Relaxed crystal structures

NiC4O4 (Pa-3), relaxed in r2SCAN+rVV10:
{"group": "Pa-3", "cell": {"a": 10.382}, "sites": [["Ni", "8c", 0.1205, 0.1205, 0.1205], ["C", "8c", 0.2202, 0.2202, 0.2202], ["C", "24d", 0.0239, 0.2205, 0.0185], ["O", "8c", 0.2836, 0.2836, 0.2836], ["O", "24d", 0.0472, 0.0374, 0.7164]]}

HgNi7C32O32 (R3), relaxed in r2SCAN+rVV10:
{"group": "R3", "cell": {"a": 15.038, "c": 18.51}, "sites": [["Hg", "3a", 0, 0, 0], ["Ni", "3a", 0, 0, 0.1936], ["Ni", "9b", 0.0076, 0.7566, 0.4394], ["Ni", "9b", 0.0943, 0.4136, 0.3574], ["C", "3a", 0, 0, 0.2907], ["C", "3a", 0, 0, 0.8231], ["C", "9b", 0.0034, 0.7634, 0.343], ["C", "9b", 0.0252, 0.4759, 0.3278], ["C", "9b", 0.0335, 0.2835, 0.3265], ["C", "9b", 0.0712, 0.6854, 0.4586], ["C", "9b", 0.0756, 0.884, 0.4758], ["C", "9b", 0.0931, 0.884, 0.9593], ["C", "9b", 0.0952, 0.4133, 0.4541], ["C", "9b", 0.1304, 0.062, 0.162], ["C", "9b", 0.1448, 0.7864, 0.1433], ["C", "9b", 0.1865, 0.0749, 0.6544], ["O", "3a", 0, 0, 0.3523], ["O", "3a", 0, 0, 0.7622], ["O", "9b", 0.0028, 0.7667, 0.2815], ["O", "9b", 0.0159, 0.482, 0.8335], ["O", "9b", 0.0273, 0.8059, 0.7998], ["O", "9b", 0.0343, 0.1532, 0.4978], ["O", "9b", 0.077, 0.5172, 0.6699], ["O", "9b", 0.0948, 0.4113, 0.5157], ["O", "9b", 0.1333, 0.4622, 0.9748], ["O", "9b", 0.1465, 0.1155, 0.6302], ["O", "9b", 0.1499, 0.7989, 0.6434], ["O", "9b", 0.2131, 0.1017, 0.1419]]}

Ni7GeC32O32 (R3), relaxed in r2SCAN+rVV10:
{"group": "R3", "cell": {"a": 14.991, "c": 18.183}, "sites": [["Ni", "3a", 0, 0, 0], ["Ni", "9b", 0.0079, 0.2617, 0.4979], ["Ni", "9b", 0.0916, 0.675, 0.416], ["Ge", "3a", 0, 0, 0.3086], ["C", "3a", 0, 0, 0.4133], ["C", "3a", 0, 0, 0.9015], ["C", "9b", 0.004, 0.255, 0.3994], ["C", "9b", 0.0192, 0.7343, 0.3873], ["C", "9b", 0.0255, 0.5438, 0.3852], ["C", "9b", 0.0587, 0.9283, 0.0321], ["C", "9b", 0.0683, 0.3931, 0.5269], ["C", "9b", 0.0841, 0.2114, 0.5358], ["C", "9b", 0.1005, 0.6796, 0.5143], ["C", "9b", 0.1432, 0.3547, 0.1987], ["C", "9b", 0.1679, 0.0601, 0.1855], ["C", "9b", 0.1881, 0.1147, 0.7107], ["O", "3a", 0, 0, 0.4769], ["O", "3a", 0, 0, 0.8387], ["O", "9b", 0.0014, 0.2519, 0.3367], ["O", "9b", 0.0155, 0.5372, 0.8873], ["O", "9b", 0.034, 0.2238, 0.879], ["O", "9b", 0.0483, 0.864, 0.5611], ["O", "9b", 0.0955, 0.882, 0.0521], ["O", "9b", 0.1067, 0.6839, 0.5768], ["O", "9b", 0.1328, 0.695, 0.0371], ["O", "9b", 0.1445, 0.3509, 0.6993], ["O", "9b", 0.1485, 0.0338, 0.6863], ["O", "9b", 0.1936, 0.7593, 0.8664]]}

Ni7GeC32O32 (R3), no spin, relaxed in r2SCAN+rVV10:
{"group": "R3", "cell": {"a": 14.866, "c": 18.185}, "sites": [["Ge", "3a", 0, 0, -0.0418], ["Ni", "3a", 0, 0, 0.1797], ["Ni", "9b", 0.0081, 0.7567, 0.4394], ["Ni", "9b", 0.0899, 0.4144, 0.3574], ["C", "3a", 0, 0, 0.2784], ["C", "3a", 0, 0, 0.8518], ["C", "9b", -0.0006, 0.7579, 0.3413], ["C", "9b", 0.0233, 0.4793, 0.3249], ["C", "9b", 0.026, 0.2831, 0.3251], ["C", "9b", 0.0753, 0.6885, 0.4621], ["C", "9b", 0.0754, 0.887, 0.4737], ["C", "9b", 0.0941, 0.8972, 0.9655], ["C", "9b", 0.0885, 0.413, 0.4558], ["C", "9b", 0.1321, 0.0684, 0.1485], ["C", "9b", 0.1444, 0.7858, 0.1464], ["C", "9b", 0.1851, 0.0721, 0.6568], ["O", "3a", 0, 0, 0.3411], ["O", "3a", 0, 0, 0.7886], ["O", "9b", -0.0049, 0.758, 0.2787], ["O", "9b", 0.015, 0.482, 0.839], ["O", "9b", 0.022, 0.8071, 0.807], ["O", "9b", 0.03, 0.1475, 0.4956], ["O", "9b", 0.1017, 0.5304, 0.6862], ["O", "9b", 0.0876, 0.4104, 0.5185], ["O", "9b", 0.1344, 0.4528, 0.9721], ["O", "9b", 0.1435, 0.1131, 0.6341], ["O", "9b", 0.1454, 0.7936, 0.6377], ["O", "9b", 0.2164, 0.1128, 0.1294]]}

SrNi7C32O32 (R3), relaxed in r2SCAN+rVV10:
{"group": "R3", "cell": {"a": 15.014, "c": 18.256}, "sites": [["Sr", "3a", 0, 0, 0], ["Ni", "3a", 0, 0, 0.1835], ["Ni", "9b", 0.02, 0.7548, 0.4914], ["Ni", "9b", 0.094, 0.4138, 0.3996], ["C", "3a", 0, 0, 0.2807], ["C", "3a", 0, 0, 0.8469], ["C", "9b", 0.0043, 0.7459, 0.3936], ["C", "9b", 0.0247, 0.473, 0.3641], ["C", "9b", 0.0339, 0.2818, 0.3702], ["C", "9b", 0.0769, 0.1865, 0.0463], ["C", "9b", 0.0828, 0.8874, 0.5179], ["C", "9b", 0.0901, 0.6955, 0.5234], ["C", "9b", 0.0929, 0.4213, 0.4972], ["C", "9b", 0.1307, 0.7728, 0.1984], ["C", "9b", 0.1359, 0.0764, 0.1605], ["C", "9b", 0.1914, 0.0797, 0.6964], ["O", "3a", 0, 0, 0.3433], ["O", "3a", 0, 0, 0.7852], ["O", "9b", 0.0014, 0.2401, 0.8929], ["O", "9b", 0.0077, 0.8103, 0.8786], ["O", "9b", 0.0148, 0.4953, 0.8903], ["O", "9b", 0.0284, 0.1501, 0.5351], ["O", "9b", 0.0651, 0.5067, 0.7349], ["O", "9b", 0.0812, 0.6738, 0.9984], ["O", "9b", 0.1346, 0.4662, 0.0178], ["O", "9b", 0.155, 0.1239, 0.6718], ["O", "9b", 0.1561, 0.8029, 0.6758], ["O", "9b", 0.2079, 0.7652, 0.8335]]}

BeNi7C32O32 (R3), relaxed in r2SCAN+rVV10:
{"group": "R3", "cell": {"a": 14.641, "c": 18.376}, "sites": [["Be", "3a", 0, 0, 0], ["Ni", "3a", 0, 0, 0.2106], ["Ni", "9b", 0.0067, 0.7503, 0.4523], ["Ni", "9b", 0.0841, 0.4107, 0.3703], ["C", "3a", 0, 0, 0.3082], ["C", "3a", 0, 0, 0.8126], ["C", "9b", 0.0078, 0.7527, 0.3548], ["C", "9b", 0.0128, 0.2757, 0.3424], ["C", "9b", 0.0149, 0.4759, 0.3401], ["C", "9b", 0.0617, 0.1297, 0.0024], ["C", "9b", 0.0723, 0.683, 0.4852], ["C", "9b", 0.0731, 0.8825, 0.4865], ["C", "9b", 0.0929, 0.417, 0.4678], ["C", "9b", 0.1323, 0.0686, 0.1764], ["C", "9b", 0.144, 0.7936, 0.151], ["C", "9b", 0.1981, 0.0775, 0.6637], ["O", "3a", 0, 0, 0.3703], ["O", "3a", 0, 0, 0.7512], ["O", "9b", 0.0094, 0.7554, 0.2928], ["O", "9b", 0.0249, 0.4799, 0.8386], ["O", "9b", 0.0257, 0.8073, 0.8395], ["O", "9b", 0.0335, 0.1499, 0.5086], ["O", "9b", 0.098, 0.4195, 0.5297], ["O", "9b", 0.1041, 0.2198, 0.0058], ["O", "9b", 0.1438, 0.4459, 0.9914], ["O", "9b", 0.1515, 0.7868, 0.6544], ["O", "9b", 0.1644, 0.1253, 0.6381], ["O", "9b", 0.2157, 0.112, 0.1531]]}

Ni7GeC32O32 (R3), no spin, relaxed in r2SCAN+rVV10:
{"group": "R3", "cell": {"a": 14.708, "c": 18.307}, "sites": [["Ge", "3a", 0, 0, -0.0386], ["Ni", "3a", 0, 0, 0.2059], ["Ni", "9b", 0.0082, 0.7512, 0.4533], ["Ni", "9b", 0.0832, 0.4086, 0.3701], ["C", "3a", 0, 0, 0.3037], ["C", "3a", 0, 0, 0.7982], ["C", "9b", 0.0073, 0.7534, 0.3554], ["C", "9b", 0.0124, 0.2736, 0.343], ["C", "9b", 0.0149, 0.474, 0.3391], ["C", "9b", 0.0692, 0.1426, 0.0241], ["C", "9b", 0.0746, 0.6849, 0.4856], ["C", "9b", 0.0737, 0.8831, 0.4871], ["C", "9b", 0.0928, 0.4177, 0.4678], ["C", "9b", 0.1327, 0.0683, 0.1732], ["C", "9b", 0.1428, 0.7912, 0.1527], ["C", "9b", 0.2039, 0.081, 0.6627], ["O", "3a", 0, 0, 0.366], ["O", "3a", 0, 0, 0.7367], ["O", "9b", 0.0076, 0.7564, 0.2932], ["O", "9b", 0.0233, 0.4812, 0.8406], ["O", "9b", 0.0227, 0.8075, 0.8394], ["O", "9b", 0.0331, 0.1491, 0.5089], ["O", "9b", 0.099, 0.423, 0.5299], ["O", "9b", 0.1114, 0.2301, 0.0079], ["O", "9b", 0.1455, 0.4494, 0.992], ["O", "9b", 0.1529, 0.7892, 0.6532], ["O", "9b", 0.1732, 0.1309, 0.6368], ["O", "9b", 0.2171, 0.112, 0.1524]]}

SrNi7C32O32 (R3), no spin, relaxed in r2SCAN+rVV10:
{"group": "R3", "cell": {"a": 14.917, "c": 18.179}, "sites": [["Sr", "3a", 0, 0, 0.0169], ["Ni", "3a", 0, 0, 0.1921], ["Ni", "9b", 0.0081, 0.757, 0.4329], ["Ni", "9b", 0.0901, 0.4155, 0.3564], ["C", "3a", 0, 0, 0.291], ["C", "3a", 0, 0, 0.8746], ["C", "9b", 0.0196, 0.7704, 0.335], ["C", "9b", 0.0229, 0.4811, 0.3277], ["C", "9b", 0.0267, 0.2841, 0.3258], ["C", "9b", 0.0718, 0.687, 0.4597], ["C", "9b", 0.0722, 0.8836, 0.473], ["C", "9b", 0.0895, 0.8978, 0.9731], ["C", "9b", 0.0966, 0.4146, 0.4549], ["C", "9b", 0.1331, 0.0668, 0.1622], ["C", "9b", 0.1479, 0.7922, 0.1264], ["C", "9b", 0.1839, 0.07, 0.6543], ["O", "3a", 0, 0, 0.3535], ["O", "3a", 0, 0, 0.8113], ["O", "9b", 0.0312, 0.7809, 0.2729], ["O", "9b", 0.0208, 0.4766, 0.8093], ["O", "9b", 0.0226, 0.8043, 0.8062], ["O", "9b", 0.0347, 0.1496, 0.4967], ["O", "9b", 0.06, 0.5422, 0.6161], ["O", "9b", 0.1022, 0.4117, 0.5172], ["O", "9b", 0.1342, 0.4563, 0.9755], ["O", "9b", 0.1425, 0.1112, 0.6324], ["O", "9b", 0.1425, 0.7903, 0.6434], ["O", "9b", 0.2173, 0.109, 0.143]]}

MgNi7C32O32 (R3), relaxed in r2SCAN+rVV10:
{"group": "R3", "cell": {"a": 14.698, "c": 18.277}, "sites": [["Mg", "3a", 0, 0, 0], ["Ni", "3a", 0, 0, 0.2567], ["Ni", "9b", 0.0077, 0.7519, 0.5119], ["Ni", "9b", 0.086, 0.4119, 0.4278], ["C", "3a", 0, 0, 0.3549], ["C", "3a", 0, 0, 0.8822], ["C", "9b", 0.0012, 0.7496, 0.4139], ["C", "9b", 0.0174, 0.278, 0.3977], ["C", "9b", 0.0176, 0.4765, 0.3954], ["C", "9b", 0.0673, 0.1484, 0.0533], ["C", "9b", 0.0743, 0.8849, 0.5437], ["C", "9b", 0.0751, 0.6861, 0.5427], ["C", "9b", 0.0884, 0.4155, 0.5257], ["C", "9b", 0.1329, 0.0696, 0.2245], ["C", "9b", 0.1434, 0.7894, 0.2161], ["C", "9b", 0.194, 0.0767, 0.7239], ["O", "3a", 0, 0, 0.4173], ["O", "3a", 0, 0, 0.8196], ["O", "9b", 0.0193, 0.4811, 0.9074], ["O", "9b", 0.022, 0.8075, 0.8958], ["O", "9b", 0.0307, 0.1473, 0.5646], ["O", "9b", 0.0842, 0.6687, 0.0183], ["O", "9b", 0.0898, 0.4172, 0.5881], ["O", "9b", 0.0956, 0.2234, 0.0874], ["O", "9b", 0.1405, 0.4486, 0.0453], ["O", "9b", 0.1511, 0.7899, 0.7083], ["O", "9b", 0.1583, 0.1231, 0.6991], ["O", "9b", 0.2175, 0.1141, 0.2041]]}

MgNi7C32O32 (R3), no spin, relaxed in r2SCAN+rVV10:
{"group": "R3", "cell": {"a": 14.561, "c": 18.621}, "sites": [["Mg", "3a", 0, 0, -0.08], ["Ni", "3a", 0, 0, 0.1948], ["Ni", "9b", 0.0085, 0.7496, 0.4423], ["Ni", "9b", 0.0809, 0.4098, 0.3573], ["C", "3a", 0, 0, 0.2909], ["C", "3a", 0, 0, 0.7871], ["C", "9b", 0.0009, 0.7459, 0.3461], ["C", "9b", 0.0118, 0.4752, 0.3256], ["C", "9b", 0.0067, 0.2737, 0.33], ["C", "9b", 0.081, 0.6871, 0.4705], ["C", "9b", 0.0743, 0.8839, 0.4735], ["C", "9b", 0.0697, 0.9469, 0.9977], ["C", "9b", 0.0896, 0.4178, 0.4532], ["C", "9b", 0.1333, 0.0708, 0.1617], ["C", "9b", 0.14, 0.7891, 0.1473], ["C", "9b", 0.2028, 0.0786, 0.6504], ["O", "3a", 0, 0, 0.3523], ["O", "3a", 0, 0, 0.7269], ["O", "9b", -0.0015, 0.7445, 0.2849], ["O", "9b", 0.0214, 0.4838, 0.8399], ["O", "9b", 0.0171, 0.8143, 0.8204], ["O", "9b", 0.0313, 0.1478, 0.4948], ["O", "9b", 0.1327, 0.5519, 0.6967], ["O", "9b", 0.0963, 0.4227, 0.5144], ["O", "9b", 0.1458, 0.441, 0.9784], ["O", "9b", 0.1711, 0.1285, 0.6248], ["O", "9b", 0.153, 0.7849, 0.6384], ["O", "9b", 0.218, 0.1161, 0.1402]]}

PbNi7C32O32 (P1), relaxed in r2SCAN+rVV10:
{"group": "P1", "cell": {"a": 10.582, "b": 10.529, "c": 21.175, "alpha": 89.56, "beta": 90.47, "gamma": 90.94}, "sites": [["Pb", "1a", 0.8552, 0.116, 0.1187], ["Pb", "1a", 0.8782, 0.0875, 0.6338], ["Ni", "1a", 0.1165, 0.383, 0.0102], ["Ni", "1a", 0.1182, 0.6436, 0.7583], ["Ni", "1a", 0.1188, 0.3589, 0.5071], ["Ni", "1a", 0.12, 0.6311, 0.2592], ["Ni", "1a", 0.3615, 0.1445, 0.7626], ["Ni", "1a", 0.3747, 0.132, 0.2617], ["Ni", "1a", 0.3853, 0.88, 0.0064], ["Ni", "1a", 0.3925, 0.8589, 0.5057], ["Ni", "1a", 0.6085, 0.3826, 0.8746], ["Ni", "1a", 0.6132, 0.6207, 0.6264], ["Ni", "1a", 0.6154, 0.6349, 0.1318], ["Ni", "1a", 0.6232, 0.3678, 0.3773], ["Ni", "1a", 0.8767, 0.8756, 0.8789], ["Ni", "1a", 0.8863, 0.859, 0.3801], ["C", "1a", 0.014, 0.2875, 0.9615], ["C", "1a", 0.0152, 0.9902, 0.5317], ["C", "1a", 0.0157, 0.2698, 0.4556], ["C", "1a", 0.0157, 0.7272, 0.2129], ["C", "1a", 0.0202, 0.7331, 0.7057], ["C", "1a", 0.0221, 0.5517, 0.8117], ["C", "1a", 0.0263, 0.5288, 0.3087], ["C", "1a", 0.0272, 0.4887, 0.058], ["C", "1a", 0.028, 0.4562, 0.5583], ["C", "1a", 0.0547, 0.275, 0.6916], ["C", "1a", 0.0631, 0.9881, 0.0583], ["C", "1a", 0.2145, 0.5416, 0.712], ["C", "1a", 0.2146, 0.2839, 0.0588], ["C", "1a", 0.216, 0.2537, 0.5527], ["C", "1a", 0.2173, 0.4773, 0.96], ["C", "1a", 0.2182, 0.5363, 0.2102], ["C", "1a", 0.2201, 0.4585, 0.4597], ["C", "1a", 0.2204, 0.7295, 0.3074], ["C", "1a", 0.2211, 0.7446, 0.8037], ["C", "1a", 0.2654, 0.0413, 0.7143], ["C", "1a", 0.2666, 0.2492, 0.8077], ["C", "1a", 0.2759, 0.2328, 0.3071], ["C", "1a", 0.2803, 0.0296, 0.2124], ["C", "1a", 0.28, 0.9697, 0.9571], ["C", "1a", 0.2946, 0.9581, 0.4572], ["C", "1a", 0.2967, 0.7491, 0.55], ["C", "1a", 0.2996, 0.7716, 0.0564], ["C", "1a", 0.4529, 0.055, 0.8183], ["C", "1a", 0.4629, 0.0383, 0.317], ["C", "1a", 0.4669, 0.2298, 0.711], ["C", "1a", 0.4775, 0.2271, 0.2131], ["C", "1a", 0.4778, 0.9884, 0.0533], ["C", "1a", 0.482, 0.9599, 0.5577], ["C", "1a", 0.4843, 0.7885, 0.9566], ["C", "1a", 0.4938, 0.7694, 0.4562], ["C", "1a", 0.5002, 0.2926, 0.9226], ["C", "1a", 0.5009, 0.7113, 0.6692], ["C", "1a", 0.5146, 0.5419, 0.0811], ["C", "1a", 0.516, 0.7219, 0.1834], ["C", "1a", 0.5179, 0.4829, 0.8236], ["C", "1a", 0.5218, 0.5169, 0.5765], ["C", "1a", 0.5235, 0.4656, 0.3294], ["C", "1a", 0.5269, 0.2691, 0.4275], ["C", "1a", 0.7035, 0.2762, 0.8304], ["C", "1a", 0.7035, 0.9569, 0.1983], ["C", "1a", 0.7082, 0.4815, 0.9233], ["C", "1a", 0.7084, 0.7428, 0.0849], ["C", "1a", 0.7097, 0.529, 0.6791], ["C", "1a", 0.7151, 0.7196, 0.5792], ["C", "1a", 0.7195, 0.5358, 0.1774], ["C", "1a", 0.7209, 0.2734, 0.3279], ["C", "1a", 0.7236, 0.4673, 0.4252], ["C", "1a", 0.7244, 0.9522, 0.7226], ["C", "1a", 0.7438, 0.3326, 0.0656], ["C", "1a", 0.7759, 0.2411, 0.571], ["C", "1a", 0.7785, 0.7687, 0.8342], ["C", "1a", 0.7831, 0.9726, 0.9292], ["C", "1a", 0.7882, 0.754, 0.3343], ["C", "1a", 0.7886, 0.9559, 0.4287], ["C", "1a", 0.9634, 0.9778, 0.8263], ["C", "1a", 0.975, 0.9627, 0.3289], ["C", "1a", 0.9853, 0.7799, 0.9229], ["C", "1a", 0.9896, 0.7616, 0.4262], ["C", "1a", 0.9941, 0.2472, 0.1783], ["O", "1a", 0.0122, 0.3211, 0.7347], ["O", "1a", 0.0179, 0.0419, 0.792], ["O", "1a", 0.0298, 0.0285, 0.2955], ["O", "1a", 0.0417, 0.8819, 0.0558], ["O", "1a", 0.0546, 0.2955, 0.2164], ["O", "1a", 0.0553, 0.6965, 0.4539], ["O", "1a", 0.0562, 0.7163, 0.948], ["O", "1a", 0.0743, 0.9061, 0.5479], ["O", "1a", 0.2049, 0.9765, 0.683], ["O", "1a", 0.2088, 0.315, 0.8382], ["O", "1a", 0.2147, 0.0266, 0.9249], ["O", "1a", 0.2155, 0.2967, 0.3374], ["O", "1a", 0.2209, 0.9635, 0.1812], ["O", "1a", 0.2325, 0.022, 0.4268], ["O", "1a", 0.2371, 0.6775, 0.578], ["O", "1a", 0.2471, 0.7004, 0.0879], ["O", "1a", 0.276, 0.4772, 0.6826], ["O", "1a", 0.279, 0.2222, 0.0891], ["O", "1a", 0.2796, 0.187, 0.5807], ["O", "1a", 0.2818, 0.4752, 0.1801], ["O", "1a", 0.2817, 0.5373, 0.9283], ["O", "1a", 0.2844, 0.7919, 0.3382], ["O", "1a", 0.2849, 0.5215, 0.4297], ["O", "1a", 0.2878, 0.8072, 0.833], ["O", "1a", 0.4247, 0.7661, 0.6945], ["O", "1a", 0.4291, 0.2357, 0.952], ["O", "1a", 0.4491, 0.4862, 0.0481], ["O", "1a", 0.4507, 0.7778, 0.2151], ["O", "1a", 0.4586, 0.5475, 0.7922], ["O", "1a", 0.4602, 0.5278, 0.2987], ["O", "1a", 0.4609, 0.4529, 0.545], ["O", "1a", 0.4643, 0.2075, 0.4593], ["O", "1a", 0.5128, 0.0015, 0.8544], ["O", "1a", 0.5171, 0.9804, 0.3536], ["O", "1a", 0.5358, 0.2811, 0.678], ["O", "1a", 0.5366, 0.0575, 0.0831], ["O", "1a", 0.5379, 0.0251, 0.5909], ["O", "1a", 0.543, 0.2881, 0.1825], ["O", "1a", 0.546, 0.729, 0.9248], ["O", "1a", 0.557, 0.7109, 0.4246], ["O", "1a", 0.6173, 0.953, 0.7252], ["O", "1a", 0.6566, 0.3071, 0.0359], ["O", "1a", 0.6991, 0.959, 0.2518], ["O", "1a", 0.7106, 0.3116, 0.5461], ["O", "1a", 0.7191, 0.6985, 0.8053], ["O", "1a", 0.7241, 0.0358, 0.9605], ["O", "1a", 0.7257, 0.0181, 0.4585], ["O", "1a", 0.7273, 0.6857, 0.3051], ["O", "1a", 0.7622, 0.2064, 0.8026], ["O", "1a", 0.7661, 0.8131, 0.0552], ["O", "1a", 0.7715, 0.4702, 0.7121], ["O", "1a", 0.7709, 0.5447, 0.9544], ["O", "1a", 0.7806, 0.7814, 0.549], ["O", "1a", 0.7836, 0.2147, 0.2963], ["O", "1a", 0.7862, 0.475, 0.2068], ["O", "1a", 0.7877, 0.5307, 0.4555], ["O", "1a", 0.9461, 0.7884, 0.1853], ["O", "1a", 0.9503, 0.2151, 0.4221], ["O", "1a", 0.9498, 0.2281, 0.9293], ["O", "1a", 0.9577, 0.789, 0.6717], ["O", "1a", 0.9616, 0.4951, 0.8466], ["O", "1a", 0.9661, 0.4651, 0.3407], ["O", "1a", 0.9705, 0.5183, 0.591], ["O", "1a", 0.9729, 0.5582, 0.0881]]}

CdNi7C32O32 (R3), relaxed in r2SCAN+rVV10:
{"group": "R3", "cell": {"a": 14.954, "c": 18.378}, "sites": [["Cd", "3a", 0, 0, 0], ["Ni", "3a", 0, 0, 0.1974], ["Ni", "9b", 0.0078, 0.7564, 0.448], ["Ni", "9b", 0.0921, 0.4137, 0.3657], ["C", "3a", 0, 0, 0.2954], ["C", "3a", 0, 0, 0.8376], ["C", "9b", 0.0019, 0.7605, 0.3508], ["C", "9b", 0.0227, 0.4761, 0.3355], ["C", "9b", 0.0308, 0.283, 0.3341], ["C", "9b", 0.0724, 0.6863, 0.4695], ["C", "9b", 0.0753, 0.8853, 0.4833], ["C", "9b", 0.0921, 0.4126, 0.4631], ["C", "9b", 0.0925, 0.897, 0.9721], ["C", "9b", 0.1313, 0.0631, 0.166], ["C", "9b", 0.1449, 0.7867, 0.1526], ["C", "9b", 0.1863, 0.0737, 0.6635], ["O", "3a", 0, 0, 0.3574], ["O", "3a", 0, 0, 0.7764], ["O", "9b", 0.0159, 0.4815, 0.8433], ["O", "9b", 0.0257, 0.8063, 0.8131], ["O", "9b", 0.0324, 0.1503, 0.5052], ["O", "9b", 0.0813, 0.5217, 0.682], ["O", "9b", 0.0915, 0.4103, 0.5251], ["O", "9b", 0.0956, 0.6668, 0.9555], ["O", "9b", 0.134, 0.46, 0.9818], ["O", "9b", 0.1462, 0.1152, 0.6401], ["O", "9b", 0.1504, 0.7959, 0.6505], ["O", "9b", 0.215, 0.1036, 0.1466]]}

CaNi7C32O32 (R3), relaxed in r2SCAN+rVV10:
{"group": "R3", "cell": {"a": 14.897, "c": 18.005}, "sites": [["Ca", "3a", 0, 0, 0], ["Ni", "3a", 0, 0, 0.1685], ["Ni", "9b", 0.008, 0.757, 0.4168], ["Ni", "9b", 0.0901, 0.4151, 0.3389], ["C", "3a", 0, 0, 0.2684], ["C", "3a", 0, 0, 0.8667], ["C", "9b", 0.0166, 0.7682, 0.3178], ["C", "9b", 0.0238, 0.4814, 0.3092], ["C", "9b", 0.027, 0.284, 0.3067], ["C", "9b", 0.0714, 0.687, 0.4452], ["C", "9b", 0.0727, 0.8846, 0.4559], ["C", "9b", 0.086, 0.9039, 0.9642], ["C", "9b", 0.0946, 0.4142, 0.4384], ["C", "9b", 0.1337, 0.0667, 0.1395], ["C", "9b", 0.1481, 0.792, 0.1114], ["C", "9b", 0.1839, 0.0707, 0.6378], ["O", "3a", 0, 0, 0.3316], ["O", "3a", 0, 0, 0.8027], ["O", "9b", 0.0204, 0.4764, 0.7949], ["O", "9b", 0.0233, 0.8035, 0.7935], ["O", "9b", 0.0248, 0.7775, 0.2549], ["O", "9b", 0.0331, 0.1483, 0.4791], ["O", "9b", 0.0685, 0.5435, 0.6082], ["O", "9b", 0.0989, 0.412, 0.5015], ["O", "9b", 0.1337, 0.4563, 0.9547], ["O", "9b", 0.1414, 0.7911, 0.6242], ["O", "9b", 0.1418, 0.1118, 0.6163], ["O", "9b", 0.2187, 0.109, 0.1221]]}
